Relaxed crystal structures

KB5C (P31), relaxed in r2SCAN:
{"group": "P3_1", "cell": {"a": 5.828, "c": 7.127}, "sites": [["K", "3a", 0.3294, -0.0042, 0.5], ["C", "3a", 0.5295, 0.1105, 0.0959], ["B", "3a", 0.147, 0.9055, 0.8992], ["B", "3a", 0.2421, 0.1143, 0.0946], ["B", "3a", 0.4444, 0.9046, 0.9086], ["B", "3a", 0.2406, 0.8183, 0.1043], ["B", "3a", 0.4447, 0.207, 0.8953]]}

LiB11C3 (Ima2), relaxed in r2SCAN:
{"group": "Ima2", "cell": {"a": 5.547, "b": 7.895, "c": 9.543}, "sites": [["Li", "4b", 0.25, 0.3812, 0.25], ["C", "4b", 0.25, 0.732, 0.1548], ["B", "4b", 0.25, 0.7312, 0.3183], ["B", "4b", 0.25, 0.9308, 0.0837], ["B", "4b", 0.25, 0.9312, 0.3989], ["B", "8c", 0.5127, 0.8023, 0.0765], ["B", "8c", 0.5116, 0.802, 0.4057], ["B", "8c", 0.4117, 0.59, 0.0595], ["B", "8c", 0.4121, 0.589, 0.4233], ["C", "4b", 0.25, 0.1186, 0.1565], ["C", "4b", 0.25, 0.1194, 0.3302]]}

NaB13C2 (Imma), relaxed in r2SCAN:
{"group": "Imma", "cell": {"a": 5.66, "b": 10.917, "c": 8.07}, "sites": [["Na", "4e", 0, 0.25, 0.6592], ["B", "8h", 0, 0.1661, 0.9855], ["B", "8h", 0, 0.0744, 0.1756], ["B", "16j", 0.2535, 0.0717, 0.0513], ["B", "16j", 0.1608, 0.0664, 0.8407], ["B", "4e", 0, 0.25, 0.3551], ["C", "8h", 0, 0.1205, 0.3686]]}

SiB12C2 (Cm), relaxed in r2SCAN:
{"group": "Cm", "cell": {"a": 8.986, "b": 5.636, "c": 5.276, "beta": 121.37}, "sites": [["Si", "2a", 0, 0, 0], ["B", "2a", 0.2318, 0, 0.995], ["B", "2a", 0.4145, 0, 0.6593], ["B", "2a", 0.4256, 0, 0.999], ["B", "2a", 0.6165, 0, 0.6486], ["B", "4b", 0.0791, 0.3367, 0.3191], ["B", "4b", 0.2519, 0.1579, 0.3359], ["B", "4b", 0.353, 0.2569, 0.138], ["B", "4b", 0.479, 0.2563, 0.5308], ["C", "2a", 0.041, 0, 0.7064], ["C", "2a", 0.7926, 0, 0.958]]}

BeB6C (C2/m), relaxed in r2SCAN:
{"group": "C2/m", "cell": {"a": 8.903, "b": 5.627, "c": 5.23, "beta": 120.76}, "sites": [["Be", "4i", 0.0988, 0, 0.2069], ["B", "4i", 0.3066, 0, 0.1705], ["B", "4i", 0.4945, 0, 0.8309], ["B", "8j", 0.0613, 0.243, 0.6999], ["B", "8j", 0.163, 0.3385, 0.4902], ["C", "4i", 0.1171, 0, 0.8827]]}

BeB10C4 (C2), relaxed in r2SCAN:
{"group": "C2", "cell": {"a": 8.486, "b": 5.507, "c": 5.2, "beta": 119.48}, "sites": [["Be", "2a", 0, 0, 0], ["B", "4c", 0.2999, 0.085, 0.1795], ["B", "4c", 0.4908, 0.0834, 0.8252], ["B", "4c", 0.0603, 0.3239, 0.7005], ["B", "4c", 0.0639, 0.8433, 0.6916], ["C", "4c", 0.1639, 0.427, 0.4947], ["B", "4c", 0.1755, 0.7465, 0.4954], ["C", "4c", 0.127, 0.0848, 0.8699]]}

SiB12C2 (Cm), relaxed in r2SCAN:
{"group": "Cm", "cell": {"a": 8.893, "b": 5.698, "c": 5.51, "beta": 121.27}, "sites": [["B", "2a", 0, 0, 0], ["B", "2a", 0.203, 0, 0.6011], ["B", "2a", 0.4078, 0, 0.623], ["B", "2a", 0.7026, 0, 0.8096], ["B", "4b", 0.0382, 0.1616, 0.3094], ["B", "4b", 0.142, 0.2641, 0.1245], ["B", "4b", 0.2679, 0.2595, 0.5009], ["B", "4b", 0.3818, 0.1703, 0.3277], ["Si", "2a", 0.2166, 0, 0.9634], ["C", "2a", 0.5923, 0, 0.9336], ["C", "2a", 0.8142, 0, 0.6892]]}
